Relaxed structures from a DFT study of HfCl4 adsorbed on Ge(100)-(2×1), with one SH and one H on each dimer, and every SH on the same side of the row

They can include metastable forms and reference structures, such as a clean host or a free molecule. Learned potentials proposed many of the starting structures, and made any amorphous part.

A slab (Cl4Ge56H24HfS4), relaxed in r2SCAN+rVV10 with the first 32 atoms held:
89
Lattice="11.3135 0 0 0 11.3135 0 0 0 33" pbc="T T F"
H 3.677 0.849 5.008
H 9.332 0.846 5.002
H 4.809 1.98 5.006
H 10.468 1.982 5.001
H 0.847 3.673 5.001
H 6.505 3.678 5.008
H 1.982 4.81 5.002
H 7.637 4.81 5.006
H 3.675 6.502 5
H 9.333 6.506 5.008
H 4.812 7.638 5.001
H 10.465 7.64 5.005
H 0.85 9.334 5.009
H 6.503 9.33 5.001
H 1.98 10.467 5.006
H 7.641 10.466 5
Ge 2.828 0 5.938
Ge 8.485 0 5.938
Ge 0 2.828 5.938
Ge 5.657 2.828 5.938
Ge 2.828 5.657 5.938
Ge 8.485 5.657 5.938
Ge 0 8.485 5.938
Ge 5.657 8.485 5.938
Ge 1.414 1.414 7.353
Ge 7.071 1.414 7.353
Ge 4.243 4.243 7.353
Ge 9.899 4.243 7.353
Ge 1.414 7.071 7.353
Ge 7.071 7.071 7.353
Ge 4.243 9.899 7.353
Ge 9.899 9.899 7.353
Ge 11.291 0.021 8.761
Ge 8.5 2.809 8.759
Ge 2.809 2.854 8.761
Ge 0.027 5.635 8.754
Ge 5.633 5.677 8.764
Ge 2.851 8.458 8.754
Ge 8.465 8.507 8.76
Ge 5.676 11.298 8.758
Ge 4.247 1.424 10.093
Ge 7.064 4.239 10.098
Ge 9.912 7.074 10.079
Ge 1.415 9.888 10.078
Ge 9.895 1.42 10.25
Ge 7.064 9.9 10.246
Ge 1.42 4.251 10.255
Ge 4.233 7.065 10.258
Ge 8.507 5.651 11.435
Ge 2.838 11.297 11.429
Ge 5.649 2.835 11.487
Ge 0.018 8.471 11.457
Ge 8.473 0.004 11.7
Ge 11.311 2.843 11.699
Ge 2.812 5.672 11.741
Ge 5.642 8.491 11.703
Ge 1.488 1.327 12.949
Ge 6.997 1.485 13.025
Ge 9.835 4.332 13.011
Ge 7.163 7.004 12.96
Ge 9.975 9.828 12.967
Ge 4.153 9.976 13.011
Ge 4.3 4.182 13.055
Ge 1.333 7.162 13.061
Ge 3.365 2.244 14.224
Ge 6.26 5.105 14.214
Ge 9.019 7.97 14.24
Ge 0.509 10.81 14.243
Ge 5.154 0.492 14.29
Ge 8.006 3.322 14.275
Ge 10.778 6.184 14.304
Ge 2.29 9.045 14.295
H 5.474 0.13 15.744
H 8.354 3.006 15.732
H 2.663 8.744 15.749
H 11.086 5.819 15.759
H 5.529 6.95 16.143
S 11.235 0.232 16.27
S 2.517 2.731 16.286
S 8.477 8.804 16.253
S 6.111 5.762 16.392
Cl 2.732 5.903 16.409
H 10.573 10.412 16.589
H 2.836 1.542 16.83
H 8.218 7.614 16.827
Cl 5.682 2.801 17.654
Hf 4.037 4.505 17.863
Cl 2.527 3.601 19.401
Cl 4.882 6.078 19.377

A slab (Cl4Ge56H24HfS4), relaxed in r2SCAN+rVV10 with the first 32 atoms held:
89
Lattice="11.3135 0 0 0 11.3135 0 0 0 33" pbc="T T F"
H 3.677 0.849 5.008
H 9.332 0.846 5.002
H 4.809 1.98 5.006
H 10.468 1.982 5.001
H 0.847 3.673 5.001
H 6.505 3.678 5.008
H 1.982 4.81 5.002
H 7.637 4.81 5.006
H 3.675 6.502 5
H 9.333 6.506 5.008
H 4.812 7.638 5.001
H 10.465 7.64 5.005
H 0.85 9.334 5.009
H 6.503 9.33 5.001
H 1.98 10.467 5.006
H 7.641 10.466 5
Ge 2.828 0 5.938
Ge 8.485 0 5.938
Ge 0 2.828 5.938
Ge 5.657 2.828 5.938
Ge 2.828 5.657 5.938
Ge 8.485 5.657 5.938
Ge 0 8.485 5.938
Ge 5.657 8.485 5.938
Ge 1.414 1.414 7.353
Ge 7.071 1.414 7.353
Ge 4.243 4.243 7.353
Ge 9.899 4.243 7.353
Ge 1.414 7.071 7.353
Ge 7.071 7.071 7.353
Ge 4.243 9.899 7.353
Ge 9.899 9.899 7.353
Ge 11.294 0.023 8.758
Ge 8.507 2.807 8.758
Ge 2.808 2.851 8.761
Ge 0.024 5.635 8.759
Ge 5.633 5.677 8.76
Ge 2.848 8.463 8.759
Ge 8.463 8.504 8.757
Ge 5.676 11.294 8.759
Ge 4.244 1.419 10.093
Ge 7.069 4.241 10.087
Ge 9.904 7.074 10.083
Ge 1.415 9.902 10.086
Ge 9.908 1.421 10.25
Ge 7.065 9.892 10.247
Ge 1.422 4.25 10.257
Ge 4.228 7.057 10.252
Ge 8.498 5.647 11.443
Ge 0.008 8.483 11.449
Ge 5.653 2.836 11.466
Ge 2.834 11.311 11.454
Ge 8.487 0 11.684
Ge 0.01 2.842 11.714
Ge 2.809 5.67 11.742
Ge 5.637 8.474 11.698
Ge 1.493 1.338 13.007
Ge 7.012 1.481 12.984
Ge 4.311 4.177 13.042
Ge 9.838 4.333 13.015
Ge 7.151 6.995 12.976
Ge 1.317 7.17 13.043
Ge 9.975 9.835 12.973
Ge 4.146 9.949 13.007
Ge 5.186 0.464 14.24
Ge 3.428 2.232 14.237
Ge 6.258 5.08 14.226
Ge 9.007 7.974 14.234
Ge 8.008 3.305 14.26
Ge 10.767 6.199 14.301
Ge 2.283 9.032 14.304
Ge 0.509 10.804 14.269
Cl 2.716 5.658 15.606
H 5.521 0.142 15.705
H 8.336 2.966 15.72
H 11.058 5.849 15.763
H 2.661 8.708 15.753
H 5.612 6.885 16.191
S 11.236 0.23 16.292
S 8.441 8.766 16.261
S 6.036 5.632 16.438
S 2.945 2.557 16.453
H 10.504 10.447 16.584
H 8.286 7.559 16.837
H 3.804 1.639 16.931
Hf 3.56 4.965 17.767
Cl 4.042 7.074 18.666
Cl 1.52 4.64 18.833
Cl 4.997 3.529 18.958

A slab (Cl4Ge56H24HfS4), relaxed in r2SCAN+rVV10 with the first 32 atoms held:
89
Lattice="11.3135 0 0 0 11.3135 0 0 0 33" pbc="T T F"
H 3.677 0.849 5.008
H 9.332 0.846 5.002
H 4.809 1.98 5.006
H 10.468 1.982 5.001
H 0.847 3.673 5.001
H 6.505 3.678 5.008
H 1.982 4.81 5.002
H 7.637 4.81 5.006
H 3.675 6.502 5
H 9.333 6.506 5.008
H 4.812 7.638 5.001
H 10.465 7.64 5.005
H 0.85 9.334 5.009
H 6.503 9.33 5.001
H 1.98 10.467 5.006
H 7.641 10.466 5
Ge 2.828 0 5.938
Ge 8.485 0 5.938
Ge 0 2.828 5.938
Ge 5.657 2.828 5.938
Ge 2.828 5.657 5.938
Ge 8.485 5.657 5.938
Ge 0 8.485 5.938
Ge 5.657 8.485 5.938
Ge 1.414 1.414 7.353
Ge 7.071 1.414 7.353
Ge 4.243 4.243 7.353
Ge 9.899 4.243 7.353
Ge 1.414 7.071 7.353
Ge 7.071 7.071 7.353
Ge 4.243 9.899 7.353
Ge 9.899 9.899 7.353
Ge 11.293 0.021 8.76
Ge 2.807 2.849 8.759
Ge 8.505 2.812 8.759
Ge 0.016 5.637 8.759
Ge 5.637 5.682 8.762
Ge 2.854 8.464 8.755
Ge 8.46 8.505 8.762
Ge 5.678 11.287 8.755
Ge 4.24 1.403 10.08
Ge 7.074 4.25 10.094
Ge 9.892 7.068 10.094
Ge 1.426 9.902 10.081
Ge 9.894 1.415 10.248
Ge 1.413 4.247 10.248
Ge 4.25 7.082 10.255
Ge 7.06 9.892 10.255
Ge 5.665 2.81 11.434
Ge 0.019 8.477 11.434
Ge 8.478 5.664 11.483
Ge 2.844 11.298 11.459
Ge 8.468 0.002 11.699
Ge 11.31 2.832 11.699
Ge 2.827 5.674 11.699
Ge 5.639 8.503 11.742
Ge 1.49 1.339 12.973
Ge 6.98 1.481 13.011
Ge 4.306 4.15 12.957
Ge 9.83 4.312 13.015
Ge 1.348 7.162 13.01
Ge 9.992 9.835 12.957
Ge 7.129 7.013 13.053
Ge 4.154 9.988 13.064
Ge 6.209 5.055 14.206
Ge 9.088 7.933 14.206
Ge 5.119 0.553 14.303
Ge 3.333 2.313 14.253
Ge 7.993 3.311 14.272
Ge 10.831 6.149 14.272
Ge 2.276 9.022 14.303
Ge 0.516 10.808 14.253
H 8.31 2.971 15.732
H 11.172 5.831 15.732
H 5.496 0.249 15.756
H 2.579 8.646 15.756
H 4.384 5.863 16.111
H 8.279 9.757 16.112
Cl 5.519 8.622 16.218
S 11.267 0.288 16.262
S 2.538 2.876 16.261
S 5.555 5.257 16.385
S 8.885 8.586 16.385
H 3.707 3.385 16.701
H 10.757 10.434 16.701
Cl 8.447 5.693 17.846
Hf 6.768 7.372 17.841
Cl 5.097 6.62 19.293
Cl 7.521 9.04 19.294

A slab (Cl4Ge56H24HfS4), relaxed in r2SCAN+rVV10 with the first 32 atoms held:
89
Lattice="11.3135 0 0 0 11.3135 0 0 0 33" pbc="T T F"
H 3.677 0.849 5.008
H 9.332 0.846 5.002
H 4.809 1.98 5.006
H 10.468 1.982 5.001
H 0.847 3.673 5.001
H 6.505 3.678 5.008
H 1.982 4.81 5.002
H 7.637 4.81 5.006
H 3.675 6.502 5
H 9.333 6.506 5.008
H 4.812 7.638 5.001
H 10.465 7.64 5.005
H 0.85 9.334 5.009
H 6.503 9.33 5.001
H 1.98 10.467 5.006
H 7.641 10.466 5
Ge 2.828 0 5.938
Ge 8.485 0 5.938
Ge 0 2.828 5.938
Ge 5.657 2.828 5.938
Ge 2.828 5.657 5.938
Ge 8.485 5.657 5.938
Ge 0 8.485 5.938
Ge 5.657 8.485 5.938
Ge 1.414 1.414 7.353
Ge 7.071 1.414 7.353
Ge 4.243 4.243 7.353
Ge 9.899 4.243 7.353
Ge 1.414 7.071 7.353
Ge 7.071 7.071 7.353
Ge 4.243 9.899 7.353
Ge 9.899 9.899 7.353
Ge 11.288 0.025 8.761
Ge 8.506 2.81 8.756
Ge 2.807 2.852 8.759
Ge 0.018 5.638 8.76
Ge 5.636 5.679 8.765
Ge 2.852 8.463 8.754
Ge 8.463 8.505 8.761
Ge 5.681 11.287 8.756
Ge 4.245 1.411 10.078
Ge 7.079 4.245 10.092
Ge 9.897 7.072 10.095
Ge 1.417 9.897 10.075
Ge 9.892 1.423 10.255
Ge 1.413 4.247 10.252
Ge 4.242 7.077 10.256
Ge 7.065 9.892 10.256
Ge 5.672 2.811 11.443
Ge 0.015 8.482 11.445
Ge 2.835 11.305 11.436
Ge 8.489 5.656 11.471
Ge 8.472 0.003 11.705
Ge 11.307 2.843 11.711
Ge 2.819 5.673 11.712
Ge 5.647 8.488 11.73
Ge 1.49 1.333 12.964
Ge 6.985 1.482 13.025
Ge 4.317 4.153 12.965
Ge 9.832 4.335 13.032
Ge 7.145 6.992 13.028
Ge 1.332 7.161 13.028
Ge 9.98 9.829 12.969
Ge 4.149 9.986 13.019
Ge 3.346 2.301 14.236
Ge 6.206 5.066 14.243
Ge 5.124 0.516 14.303
Ge 8.004 3.308 14.285
Ge 10.795 6.196 14.312
Ge 9.02 7.989 14.262
Ge 2.29 9.028 14.289
Ge 0.516 10.81 14.252
H 5.464 0.115 15.74
H 8.397 2.911 15.707
H 11.196 5.837 15.747
H 2.661 8.665 15.734
S 2.601 3.192 16.179
S 8.436 8.966 16.194
S 11.294 0.303 16.266
H 4.379 4.862 16.328
S 5.449 5.708 16.318
H 10.591 10.522 16.631
H 8.168 7.826 16.859
H 2.957 2.166 16.972
Cl 8.636 5.469 17.406
Cl 6.005 2.414 17.485
Hf 6.787 4.405 18.422
Cl 5.21 5.616 19.622
Cl 7.968 3.497 20.198

A slab (Ge56H24S4), relaxed in r2SCAN+rVV10 with the first 32 atoms held:
84
Lattice="11.3135 0 0 0 11.3135 0 0 0 29" pbc="T T F"
H 3.677 0.849 5.008
H 9.332 0.846 5.002
H 4.809 1.98 5.006
H 10.468 1.982 5.001
H 0.847 3.673 5.001
H 6.505 3.678 5.008
H 1.982 4.81 5.002
H 7.637 4.81 5.006
H 3.675 6.502 5
H 9.333 6.506 5.008
H 4.812 7.638 5.001
H 10.465 7.64 5.005
H 0.85 9.334 5.009
H 6.503 9.33 5.001
H 1.98 10.467 5.006
H 7.641 10.466 5
Ge 2.828 0 5.938
Ge 8.485 0 5.938
Ge 0 2.828 5.938
Ge 5.657 2.828 5.938
Ge 2.828 5.657 5.938
Ge 8.485 5.657 5.938
Ge 0 8.485 5.938
Ge 5.657 8.485 5.938
Ge 1.414 1.414 7.353
Ge 7.071 1.414 7.353
Ge 4.243 4.243 7.353
Ge 9.899 4.243 7.353
Ge 1.414 7.071 7.353
Ge 7.071 7.071 7.353
Ge 4.243 9.899 7.353
Ge 9.899 9.899 7.353
Ge 11.292 0.022 8.761
Ge 8.505 2.808 8.757
Ge 2.807 2.85 8.761
Ge 0.024 5.634 8.756
Ge 5.635 5.678 8.762
Ge 2.849 8.463 8.757
Ge 8.463 8.507 8.76
Ge 5.676 11.294 8.757
Ge 4.245 1.416 10.09
Ge 7.07 4.24 10.089
Ge 9.904 7.069 10.081
Ge 1.418 9.899 10.087
Ge 7.066 9.902 10.25
Ge 9.896 1.417 10.252
Ge 1.414 4.244 10.254
Ge 4.237 7.07 10.253
Ge 8.498 5.649 11.446
Ge 0.01 8.475 11.447
Ge 5.661 2.825 11.461
Ge 2.838 11.307 11.453
Ge 8.475 0.008 11.707
Ge 11.306 2.836 11.71
Ge 2.824 5.659 11.719
Ge 5.646 8.492 11.706
Ge 1.494 1.344 12.987
Ge 6.988 1.487 13.024
Ge 4.317 4.165 13.01
Ge 9.826 4.327 13.02
Ge 7.148 6.996 12.974
Ge 1.331 7.147 13.023
Ge 9.972 9.821 12.974
Ge 4.168 9.982 13.024
Ge 6.216 5.119 14.245
Ge 9.006 7.965 14.241
Ge 0.523 10.789 14.235
Ge 5.131 0.525 14.293
Ge 3.353 2.301 14.272
Ge 7.974 3.341 14.276
Ge 10.782 6.187 14.289
Ge 2.3 9.013 14.276
H 5.494 0.159 15.739
H 8.323 2.999 15.732
H 11.139 5.83 15.739
H 2.652 8.659 15.731
H 5.012 6.66 16.137
S 11.25 0.232 16.268
S 2.78 3.012 16.314
S 8.411 8.729 16.263
S 5.827 5.623 16.406
H 2.055 1.911 16.602
H 7.767 7.593 16.612
H 10.809 10.357 16.724
